Relaxed structures from a DFT study of these cases:
- Fe on Ga's site with added H near the interface of amorphous Al2O3 on amorphous InGaZnO4
- Fe on Ga's site near the interface of amorphous Al2O3 on amorphous InGaZnO4

They can include metastable forms and reference structures, such as a clean host or a free molecule. Learned potentials proposed many of the starting structures, and made any amorphous part.

A periodic cell (Al52FeGa19In20O158Zn20, charge -1, net moment 4 μB), relaxed in HSE06:
270
Lattice="11 0 0 0 11 0 0 0 25.6374" pbc="T T T"
O 7.579 9.459 0.216
O 0.272 9.902 0.221
Ga 8.305 3.747 0.297
In 2.582 3.945 0.478
Zn 6.907 0.222 0.643
O 5.704 7.188 0.644
Zn 3.554 0.542 0.673
In 9.409 9.066 1.045
Ga 5.685 5.302 1.068
O 8.974 5.323 1.075
In 3.577 7.511 1.062
O 1.387 7.7 1.109
O 5.833 3.217 1.169
In 10.949 6.126 1.153
O 3.833 5.393 1.268
O 3.054 2.21 1.631
O 9.085 2.68 1.605
Zn 10.993 2.877 1.612
O 3.344 9.794 1.567
O 0.389 0.947 1.715
Zn 1.466 9.633 1.819
O 0.915 4.466 2.183
O 5.796 0.28 2.299
O 9.659 7.521 2.518
O 8.814 10.548 2.476
Ga 5.819 2.095 2.564
O 6.375 5.554 2.857
Zn 8.435 5.789 2.933
Ga 10.38 0.273 3.08
O 4.287 7.686 3.069
Ga 2.847 2.01 3.429
Zn 8.86 2.842 3.518
O 0.417 9.707 3.486
In 4.272 9.862 3.454
O 1.077 6.708 3.702
O 7.18 2.018 3.799
O 4.606 2.642 3.877
Zn 5.005 4.653 3.992
Ga 1.357 4.862 3.963
Ga 10.75 7.959 3.952
O 2.891 0.323 4.085
In 7.39 10.891 4.131
O 9.292 4.54 4.256
Zn 2.894 7.101 4.289
In 6.009 7.316 4.291
O 1.641 2.991 4.361
O 6.038 9.37 4.369
O 10.12 1.436 4.473
O 3.215 5.159 4.556
O 7.883 6.893 5.02
Zn 1.623 10.164 5.04
O 2.989 8.822 5.132
Ga 5.673 2.374 5.524
O 6.172 4.168 5.524
O 8.749 10.052 5.503
Zn 0.121 2.952 5.678
O 10.618 8.095 5.74
O 6.532 0.833 5.92
O 0.854 4.902 5.874
In 8.241 4.996 5.956
O 5.034 6.834 6.115
In 2.775 4.009 6.367
In 9.777 0.52 6.484
O 4.105 2.286 6.58
In 8.651 8.221 6.6
Zn 0.285 6.535 6.728
O 0.821 10.716 6.728
O 9.712 2.578 7.011
In 3.862 8.292 6.963
Zn 2.71 0.919 7.171
O 1.467 2.518 7.185
O 4.12 10.382 7.33
Zn 5.625 5.408 7.396
O 9.398 6.29 7.362
O 1.737 7.689 7.612
In 6.346 10.807 7.679
O 7.429 4.434 7.782
O 7.049 8.803 7.834
Ga 0.823 9.294 7.941
O 3.989 4.475 7.965
O 8.431 0.409 8.132
In 8.087 2.549 8.486
O 6.084 1.892 8.614
Ga 4.407 2.715 8.555
O 10.122 9.038 8.635
In 0.264 2.982 8.849
Zn 8.562 5.503 9.011
O 3.321 1.173 9.148
O 4.188 8.325 9.06
Ga 3.872 10.218 9.245
O 5.908 6.129 9.252
O 1.959 9.762 9.365
O 10.976 1.054 9.57
O 9.443 3.767 9.608
Zn 2.293 7.564 9.604
In 6.291 8.146 9.705
O 5.695 10.419 9.766
O 1.715 3.84 10.002
In 9.348 10.905 9.961
Zn 1.665 0.463 10.238
O 8.348 7.028 10.227
Ga 9.994 7.892 10.154
O 4.564 3.423 10.352
Ga 4.727 5.302 10.388
O 0.498 6.928 10.388
Zn 6.127 1.267 10.542
O 8.089 1.493 10.577
O 3.159 6.274 10.724
Ga 2.926 2.997 11.185
O 9.718 9.372 11.297
In 1.317 5.337 11.573
In 9.195 2.841 11.707
O 2.173 1.437 11.763
O 5.981 8.584 11.897
O 3.349 9.598 11.869
O 5.53 5.903 11.997
Zn 7.543 6.249 11.968
Fe 4.207 7.59 11.979
O 5.294 1.271 12.25
O 10.952 3.74 12.159
O 8.166 4.508 12.419
Zn 5.011 10.378 12.44
O 2.901 4.205 12.537
O 10.151 1.174 12.835
Ga 0.974 1.341 13.133
Ga 9.77 8.919 13.096
O 8.298 7.729 13.227
Ga 2.285 9.201 13.329
Zn 4.41 4.948 13.388
O 0.526 8.327 13.398
O 3.099 7.434 13.529
O 0.681 5.604 13.648
Ga 5.957 2.074 13.719
Ga 6.668 8.441 13.706
O 7.81 2.214 13.851
Al 0.009 4.031 13.899
O 5.899 3.871 14.04
O 1.487 10.803 13.988
Al 7.778 4.077 14.082
O 6.26 10.197 14.082
O 1.012 2.671 14.372
Al 0.729 7.016 14.595
O 9.47 9.939 14.579
In 9.31 1.056 14.811
O 9.501 3.933 14.853
O 7.476 5.589 15.059
O 3.119 9.289 15.145
O 5.763 7.629 15.21
O 4.126 5.741 15.314
Al 3.609 7.546 15.309
O 5.323 1.467 15.391
O 10.242 7.241 15.534
Al 1.939 10.464 15.704
Al 6.193 10.943 15.675
Al 5.825 5.72 15.818
O 1.966 6.793 15.801
O 3.074 3.432 15.881
Al 8.701 6.483 16.01
Al 9.85 8.959 16.008
Al 1.393 2.567 16.132
Al 2.494 5.087 16.129
O 7.829 0.318 16.24
O 2.228 1.036 16.339
O 10.519 1.905 16.421
Al 4.599 2.778 16.432
O 0.709 4.291 16.428
O 8.236 8.217 16.389
O 0.448 9.679 16.408
Al 9.845 3.604 16.682
O 5.736 4.127 16.777
O 5.553 9.765 16.805
Al 6.537 8.223 16.92
O 8.069 2.835 17.222
O 8.933 5.172 17.207
O 3.963 7.697 17.289
O 6.624 6.402 17.379
Al 7.281 4.358 17.604
O 2.717 10.188 17.716
Al 7.908 1.183 17.777
Al 4.192 9.338 17.831
O 4.295 1.943 17.944
O 2.606 5.247 17.899
O 1.525 2.558 18.132
Al 0.966 9.592 18.121
Al 2.629 1.071 18.171
Al 2.751 6.916 18.34
O 10.275 3.504 18.534
Al 1.12 4.351 18.48
O 1.379 7.962 18.592
O 10.198 9.1 18.624
O 6.496 0.561 18.656
Al 10.89 1.818 18.73
O 6.751 8.514 18.712
O 9.327 0.836 18.768
O 0.851 0.208 18.881
O 0.094 5.769 18.866
Al 7.201 6.799 19.14
Al 9.451 5.056 19.221
O 7.455 4.748 19.327
Al 10.685 7.444 19.294
O 8.931 6.837 19.37
Al 5.12 1.52 19.478
O 4.558 9.368 19.625
Al 9.487 10.326 19.671
Al 6.387 9.984 19.78
O 3.345 0.894 19.903
O 3.472 6.782 19.956
O 1.842 4.288 20.305
O 5.957 6.405 20.358
O 0.434 1.912 20.511
O 5.984 2.814 20.46
O 7.992 10.193 20.51
Al 4.854 7.783 20.736
Al 0.965 0.197 20.757
Al 6.156 4.638 20.775
O 5.576 0.365 20.886
O 2.062 9.762 20.865
Al 3.754 10.47 20.947
O 9.772 4.71 20.951
Al 2.943 5.484 21.017
O 0.11 7.467 21.017
O 10.426 10.387 21.118
Al 1.314 3.048 21.443
O 6.203 8.799 21.457
O 4.367 4.581 21.619
Al 6.596 1.674 21.81
Al 0.074 5.774 21.807
Al 1.668 8.167 21.771
O 3.627 8.274 22.007
O 1.848 6.291 22.149
Al 7.594 9.629 22.129
O 8.259 2.349 22.246
O 7.184 4.859 22.301
Al 8.868 4.204 22.387
O 2.687 2.463 22.484
O 1.002 0.439 22.571
O 0.466 4.001 22.634
O 3.867 10.948 22.755
Al 4.141 3.374 22.896
Al 10.603 10.23 22.891
O 6.998 0.114 23.011
O 9.049 9.073 22.995
O 5.608 2.405 23.121
O 9.796 5.934 23.091
Al 2.47 0.867 23.307
O 0.754 8.835 23.277
O 5.038 6.457 23.608
Al 4.151 7.92 23.628
Al 6.579 5.757 23.708
Al 5.353 10.839 23.718
Al 9.285 7.457 23.754
Al 8.692 1.719 23.858
O 9.981 0.526 24.187
O 9.315 3.54 24.19
O 7.588 7.154 24.188
O 5.368 9.135 24.242
Al 0.1 3.93 24.316
O 4.056 3.477 24.666
O 2.834 8.048 24.76
O 2.151 0.544 24.967
Al 5.711 2.65 25.011
Al 1.044 8.383 25.006
O 6.69 4.607 25.099
O 5.194 0.815 25.206
O 7.501 1.962 25.172
O 0.996 5.123 25.223
O 10.262 7.656 25.227
Al 6.558 8.212 25.182
O 0.57 2.565 25.322
Al 0.437 0.736 25.485

A periodic cell (Al52FeGa19HIn20O158Zn20, charge -2), relaxed in r2SCAN:
271
Lattice="11 0 0 0 11 0 0 0 25.6374" pbc="T T T"
O 7.589 9.479 0.197
O 0.298 9.909 0.213
Ga 8.305 3.756 0.303
In 2.567 3.939 0.483
Zn 6.971 0.252 0.683
Zn 3.569 0.53 0.68
O 5.714 7.178 0.652
In 9.424 9.081 1.047
Ga 5.691 5.287 1.074
O 8.96 5.332 1.09
In 3.575 7.503 1.079
O 1.387 7.71 1.122
O 5.831 3.215 1.157
In 10.947 6.134 1.182
O 3.836 5.38 1.281
O 3.077 2.197 1.625
O 9.091 2.659 1.581
Zn 10.993 2.876 1.635
O 3.351 9.788 1.563
O 0.406 0.953 1.721
Zn 1.473 9.635 1.837
O 0.937 4.455 2.164
O 5.808 0.277 2.312
O 8.793 10.606 2.421
O 9.646 7.538 2.53
Ga 5.793 2.106 2.563
O 6.381 5.522 2.853
Zn 8.438 5.812 2.968
Ga 10.369 0.285 3.079
O 4.276 7.673 3.082
Ga 2.828 2.012 3.424
Zn 8.859 2.86 3.492
O 0.399 9.713 3.484
In 4.267 9.852 3.476
O 1.05 6.7 3.687
O 7.17 2.067 3.785
O 4.582 2.655 3.88
Zn 4.976 4.673 3.979
Ga 1.319 4.851 3.968
Ga 10.739 7.966 3.976
O 2.882 0.327 4.087
In 7.379 10.911 4.11
O 9.364 4.533 4.236
O 1.602 2.977 4.344
Zn 2.873 7.091 4.302
In 6.021 7.297 4.286
O 6.041 9.363 4.404
O 10.092 1.454 4.464
O 3.185 5.153 4.551
O 7.923 6.845 4.972
Zn 1.608 10.187 5.037
O 2.952 8.819 5.129
O 8.768 10.041 5.445
Ga 5.663 2.394 5.518
O 6.153 4.194 5.52
Zn 0.094 2.942 5.663
O 10.648 8.1 5.778
O 6.551 0.864 5.905
O 0.827 4.89 5.88
In 8.287 4.932 5.961
O 5.006 6.805 6.088
In 2.759 4.022 6.391
In 9.752 0.534 6.476
O 4.097 2.294 6.59
In 8.64 8.206 6.559
O 0.804 10.73 6.716
Zn 0.271 6.503 6.76
O 9.668 2.628 7
In 3.845 8.264 6.964
Zn 2.675 0.911 7.163
O 1.446 2.507 7.174
Zn 5.62 5.362 7.323
O 4.123 10.378 7.295
O 9.384 6.273 7.379
O 1.72 7.639 7.619
In 6.328 10.797 7.643
O 7.008 8.778 7.746
O 7.397 4.4 7.781
Ga 0.783 9.26 7.872
O 3.973 4.484 8.015
O 8.401 0.399 8.119
In 8.04 2.526 8.51
Ga 4.39 2.694 8.572
O 10.099 9.049 8.649
O 6.04 1.838 8.653
In 0.228 3.021 8.826
Zn 8.498 5.486 9.006
O 3.289 1.158 9.15
O 4.169 8.317 9.091
O 5.876 6.12 9.16
Ga 3.865 10.235 9.201
O 1.97 9.754 9.263
O 10.907 1.096 9.552
O 9.396 3.781 9.641
Zn 2.232 7.635 9.618
In 6.292 8.129 9.63
O 5.702 10.356 9.757
O 1.702 3.901 9.974
In 9.307 10.897 9.968
Ga 9.92 7.892 10.148
O 8.27 7.018 10.207
Zn 1.541 0.392 10.252
Ga 4.66 5.328 10.285
O 4.551 3.442 10.366
O 0.455 6.977 10.421
Zn 6.075 1.154 10.59
O 8.018 1.482 10.594
O 3.142 6.393 10.787
Ga 2.906 3.021 11.17
O 9.442 9.317 11.308
H 0.771 10.185 11.449
In 1.267 5.344 11.562
O 2.166 1.454 11.721
In 9.139 2.852 11.694
O 5.478 6.009 11.873
Zn 7.471 6.261 11.942
Fe 4.265 7.587 11.886
O 3.315 9.295 11.903
O 5.799 8.581 12.05
O 10.959 3.659 12.169
O 5.176 1.19 12.282
O 8.157 4.555 12.428
O 2.85 4.224 12.533
Ga 1.659 9.564 12.63
Zn 4.782 10.332 12.675
O 10.087 1.169 12.826
Ga 0.908 1.462 13.051
Ga 9.615 8.908 13.107
O 8.204 7.684 13.277
O 0.426 8.318 13.334
Zn 4.33 5.103 13.376
O 3.659 7.047 13.439
O 0.549 5.651 13.598
Ga 5.87 2.111 13.681
O 7.735 2.231 13.834
Ga 6.595 8.424 13.786
Al 10.97 4.048 13.903
O 1.489 10.896 13.898
O 5.825 3.923 13.963
Al 7.724 4.088 14.073
O 6.241 10.199 14.119
O 0.989 2.698 14.374
Al 0.663 7.05 14.572
O 9.458 9.929 14.612
In 9.277 1.071 14.804
O 9.464 3.9 14.853
O 7.455 5.571 15.092
O 3.23 9.253 15.091
Al 3.68 7.551 15.25
O 5.759 7.614 15.287
O 5.304 1.484 15.381
O 4.135 5.722 15.492
Al 2.015 10.409 15.533
O 2.002 6.795 15.626
O 10.233 7.249 15.573
Al 6.177 10.965 15.694
O 3.059 3.418 15.883
Al 5.822 5.707 15.886
Al 8.685 6.487 16.026
Al 1.404 2.535 16.117
Al 2.504 5.098 16.118
Al 9.859 8.975 16.079
O 7.822 0.333 16.244
O 2.227 0.975 16.29
O 0.525 9.647 16.324
O 10.526 1.891 16.44
Al 4.591 2.782 16.43
O 0.699 4.29 16.414
O 8.222 8.22 16.399
Al 9.852 3.601 16.681
O 5.763 4.089 16.799
O 5.579 9.78 16.842
Al 6.537 8.225 16.955
O 8.091 2.832 17.237
O 8.943 5.171 17.217
O 3.982 7.694 17.333
O 6.639 6.388 17.424
Al 7.298 4.346 17.629
Al 7.909 1.184 17.787
Al 4.208 9.334 17.839
O 2.756 10.195 17.769
O 4.296 1.929 17.935
O 2.579 5.271 17.887
Al 1.017 9.598 18.042
Al 2.64 1.044 18.137
O 1.541 2.539 18.1
Al 2.775 6.923 18.367
O 10.294 3.499 18.536
Al 1.12 4.342 18.467
O 10.183 9.096 18.503
O 1.383 7.965 18.559
O 6.501 0.566 18.665
Al 10.895 1.8 18.694
O 6.78 8.517 18.736
O 9.327 0.825 18.767
O 0.841 0.186 18.851
O 0.1 5.768 18.852
Al 9.465 5.054 19.223
Al 7.218 6.802 19.166
Al 10.704 7.448 19.259
O 7.481 4.739 19.351
O 8.948 6.846 19.383
Al 5.115 1.523 19.479
O 4.581 9.36 19.645
Al 9.499 10.298 19.637
Al 6.399 9.988 19.788
O 3.34 0.901 19.909
O 3.469 6.778 19.984
O 1.845 4.275 20.294
O 5.961 6.399 20.366
O 0.439 1.897 20.486
O 5.99 2.811 20.456
O 8.012 10.188 20.512
Al 0.984 0.182 20.725
Al 6.163 4.631 20.78
Al 4.863 7.78 20.759
O 5.582 0.362 20.888
O 9.787 4.706 20.949
O 2.085 9.751 20.855
Al 3.768 10.475 20.948
Al 2.941 5.468 21.027
O 0.137 7.471 20.987
O 10.456 10.34 21.08
Al 1.31 3.031 21.434
O 6.222 8.784 21.481
O 4.373 4.571 21.614
Al 6.603 1.665 21.814
Al 0.079 5.779 21.804
Al 1.688 8.165 21.769
O 3.635 8.265 22.025
Al 7.611 9.625 22.137
O 8.271 2.341 22.24
O 1.849 6.279 22.16
O 7.196 4.855 22.299
Al 8.879 4.196 22.385
O 1.013 0.433 22.546
O 2.693 2.457 22.471
O 0.468 3.987 22.632
O 3.881 10.941 22.761
Al 4.142 3.372 22.898
Al 10.621 10.223 22.871
O 7.002 0.106 23.014
O 9.071 9.073 22.994
O 5.617 2.411 23.117
O 9.801 5.942 23.083
Al 2.479 0.863 23.3
O 0.771 8.832 23.27
O 5.033 6.428 23.598
Al 4.155 7.899 23.643
Al 6.587 5.753 23.708
Al 5.361 10.82 23.743
Al 9.288 7.457 23.763
Al 8.708 1.718 23.862
O 10.002 0.528 24.177
O 9.322 3.543 24.186
O 7.588 7.158 24.19
Al 0.107 3.94 24.32
O 5.366 9.116 24.257
O 4.053 3.472 24.665
O 2.833 8.03 24.763
O 2.166 0.551 24.963
Al 5.712 2.642 25.011
Al 1.05 8.378 25.009
O 6.698 4.598 25.087
O 5.204 0.812 25.215
O 7.508 1.955 25.167
O 0.989 5.156 25.211
O 10.269 7.657 25.227
Al 6.569 8.216 25.204
O 0.587 2.576 25.328
Al 0.455 0.741 25.491

A periodic cell (Al52FeGa19HIn20O158Zn20, charge -2), relaxed in r2SCAN:
271
Lattice="11 0 0 0 11 0 0 0 25.6374" pbc="T T T"
O 7.593 9.496 0.17
O 0.297 9.924 0.201
Ga 8.291 3.773 0.311
In 2.562 3.947 0.493
O 5.7 7.183 0.617
Zn 7.034 0.272 0.747
Zn 3.576 0.539 0.694
In 9.421 9.097 1.039
Ga 5.683 5.296 1.071
O 8.962 5.35 1.069
In 3.57 7.524 1.074
O 1.387 7.73 1.107
O 5.841 3.227 1.153
In 10.951 6.152 1.189
O 3.829 5.396 1.269
O 3.072 2.203 1.63
O 9.068 2.675 1.588
Zn 10.971 2.888 1.647
O 3.332 9.802 1.568
O 0.384 0.965 1.721
Zn 1.453 9.647 1.849
O 0.938 4.46 2.149
O 5.79 0.298 2.316
O 8.744 10.652 2.381
O 9.618 7.555 2.512
Ga 5.764 2.127 2.569
O 6.373 5.54 2.841
Zn 8.421 5.832 2.952
Ga 10.326 0.306 3.073
O 4.264 7.691 3.077
Ga 2.804 2.026 3.432
Zn 8.826 2.885 3.505
O 0.352 9.73 3.476
In 4.23 9.871 3.493
O 1.01 6.715 3.642
O 7.134 2.096 3.805
O 4.554 2.687 3.879
Zn 4.959 4.706 3.978
Ga 1.29 4.874 3.961
Ga 10.695 7.976 3.974
O 2.843 0.346 4.114
In 7.338 10.931 4.122
O 9.355 4.564 4.226
O 1.58 3.005 4.342
Zn 2.832 7.116 4.265
In 6.002 7.32 4.303
O 5.998 9.385 4.428
O 10.066 1.48 4.461
O 3.161 5.188 4.536
O 7.912 6.883 4.975
O 2.906 8.829 5.121
Zn 1.548 10.19 5.051
O 8.751 10.06 5.423
Ga 5.653 2.43 5.51
O 6.134 4.232 5.524
Zn 0.071 2.973 5.646
O 10.636 8.12 5.771
O 6.484 0.87 5.91
O 0.806 4.932 5.878
In 8.274 4.979 5.956
O 4.997 6.828 6.113
In 2.741 4.073 6.378
In 9.733 0.547 6.467
O 4.077 2.345 6.584
In 8.622 8.246 6.569
Zn 0.255 6.544 6.781
O 0.803 10.755 6.761
O 9.662 2.663 7.015
In 3.793 8.276 6.954
Zn 2.675 0.937 7.117
O 1.438 2.546 7.171
Zn 5.605 5.392 7.342
O 9.364 6.315 7.399
O 4.047 10.391 7.351
O 1.695 7.675 7.685
In 6.259 10.831 7.663
O 7.381 4.437 7.784
O 6.989 8.832 7.786
Ga 0.789 9.302 7.945
O 3.936 4.536 8.031
O 8.356 0.45 8.102
In 8.018 2.571 8.514
O 5.997 1.905 8.646
Ga 4.342 2.746 8.555
O 10.052 9.098 8.614
In 0.15 3.049 8.752
Zn 8.467 5.528 9.014
O 3.245 1.228 9.132
O 4.111 8.293 9.066
O 5.902 6.124 9.221
Ga 3.787 10.198 9.268
O 1.882 9.793 9.424
In 6.257 8.164 9.644
O 10.852 1.183 9.656
O 9.387 3.837 9.691
Zn 2.279 7.563 9.695
O 5.601 10.411 9.807
In 9.271 10.907 9.935
O 1.563 3.934 10.042
Zn 1.582 0.583 10.12
Ga 9.892 7.947 10.102
O 8.273 7.056 10.241
Ga 4.682 5.364 10.329
O 0.398 6.966 10.332
O 4.469 3.479 10.396
Zn 6.024 1.265 10.538
O 7.981 1.489 10.581
O 3.125 6.297 10.911
Ga 2.811 3.068 11.145
O 9.704 9.38 11.31
In 0.722 5.287 11.463
O 2.169 1.471 11.719
In 9.127 2.77 11.727
O 3.436 9.365 11.802
Fe 4.391 7.586 11.936
H 2.947 5.217 12.002
O 5.508 5.947 12.006
Zn 7.549 6.268 11.968
O 6 8.56 11.962
O 5.194 1.229 12.257
O 10.905 3.567 12.304
O 8.168 4.528 12.434
Zn 5.027 10.323 12.383
O 2.884 4.361 12.547
O 10.107 1.024 12.809
Ga 0.929 1.232 13.039
Ga 9.791 8.929 13.092
O 8.335 7.701 13.284
Ga 2.338 9.053 13.254
Zn 4.518 5.034 13.447
O 3.289 7.316 13.442
O 0.551 8.265 13.382
O 0.489 5.582 13.578
Ga 5.933 2.018 13.687
Ga 6.69 8.411 13.743
O 7.789 2.158 13.769
O 1.562 10.712 13.867
O 5.896 3.818 14.043
Al 0.061 3.954 14.087
Al 7.767 4.037 14.072
O 6.287 10.176 14.087
O 1.037 2.495 14.334
Al 0.672 6.957 14.574
O 9.513 9.906 14.615
In 9.311 1.031 14.793
O 9.443 3.765 14.874
O 7.489 5.546 15.078
O 3.15 9.213 15.092
Al 3.674 7.494 15.258
O 5.778 7.592 15.253
O 5.345 1.44 15.394
O 4.169 5.688 15.353
O 10.269 7.207 15.605
Al 1.968 10.417 15.591
O 2.003 6.738 15.664
Al 6.207 10.915 15.674
O 3.104 3.388 15.836
Al 5.857 5.703 15.871
Al 8.706 6.468 16.021
Al 1.443 2.501 16.08
O 0.694 4.254 16.055
Al 2.483 5.038 16.067
Al 9.884 8.939 16.055
O 7.846 0.301 16.238
O 2.265 0.964 16.303
Al 4.63 2.754 16.418
O 8.249 8.204 16.392
O 0.512 9.649 16.37
O 10.564 1.858 16.493
Al 9.835 3.554 16.677
O 5.763 4.098 16.806
O 5.568 9.736 16.809
Al 6.565 8.211 16.933
O 8.96 5.141 17.205
O 8.095 2.803 17.255
O 3.97 7.645 17.285
O 6.661 6.38 17.406
Al 7.308 4.326 17.631
O 2.769 10.155 17.732
Al 7.915 1.145 17.785
O 2.535 5.209 17.841
Al 4.218 9.284 17.84
O 4.313 1.923 17.931
Al 2.659 1.032 18.141
O 1.572 2.575 18.052
Al 1.027 9.579 18.08
Al 2.762 6.867 18.335
O 10.349 3.508 18.498
O 6.503 0.529 18.649
Al 10.91 1.779 18.618
Al 1.177 4.298 18.636
O 1.398 7.934 18.552
O 10.221 9.092 18.568
O 6.79 8.503 18.717
O 0.892 0.206 18.821
O 9.342 0.808 18.76
O 0.141 5.743 18.887
Al 9.482 5.042 19.217
Al 7.233 6.789 19.157
O 7.502 4.728 19.344
O 8.97 6.829 19.349
Al 10.721 7.434 19.273
Al 5.131 1.502 19.475
O 4.58 9.327 19.63
Al 9.499 10.296 19.659
Al 6.402 9.961 19.792
O 3.35 0.88 19.895
O 3.483 6.73 19.947
O 1.896 4.243 20.339
O 5.97 6.38 20.343
O 0.468 1.921 20.435
O 6.008 2.791 20.445
O 8.012 10.181 20.515
Al 0.998 0.206 20.712
Al 4.87 7.755 20.747
Al 6.173 4.613 20.781
O 2.076 9.752 20.831
O 5.58 0.34 20.874
O 9.801 4.693 20.943
O 0.133 7.471 20.999
Al 3.773 10.453 20.951
Al 2.97 5.469 21.059
O 10.466 10.38 21.083
Al 1.313 2.999 21.475
O 6.232 8.765 21.451
O 4.396 4.558 21.614
Al 6.611 1.647 21.82
Al 0.081 5.78 21.819
Al 1.68 8.179 21.772
O 3.634 8.268 21.995
Al 7.606 9.616 22.142
O 8.276 2.336 22.238
O 1.854 6.285 22.154
O 7.203 4.856 22.289
Al 8.882 4.196 22.386
O 1.031 0.477 22.523
O 2.714 2.457 22.481
O 0.474 3.991 22.64
O 3.885 10.932 22.757
Al 4.159 3.371 22.912
Al 10.628 10.253 22.873
O 6.988 0.098 22.998
O 9.08 9.079 22.979
O 5.625 2.402 23.114
O 9.791 5.949 23.071
Al 2.495 0.864 23.309
O 0.786 8.867 23.259
O 5.032 6.433 23.531
Al 4.157 7.904 23.626
Al 6.584 5.761 23.698
Al 9.285 7.465 23.76
Al 5.362 10.827 23.759
Al 8.723 1.74 23.869
O 10.014 0.544 24.161
O 9.323 3.554 24.177
O 7.581 7.171 24.17
O 5.37 9.115 24.233
Al 0.106 3.951 24.333
O 4.061 3.477 24.67
O 2.834 8.037 24.74
O 2.168 0.559 24.965
Al 5.716 2.635 25.019
Al 1.052 8.397 25.005
O 6.693 4.608 25.072
O 5.202 0.819 25.22
O 7.514 1.958 25.164
O 0.99 5.173 25.203
O 10.278 7.671 25.208
Al 6.572 8.231 25.197
O 0.582 2.585 25.332
Al 0.461 0.754 25.503
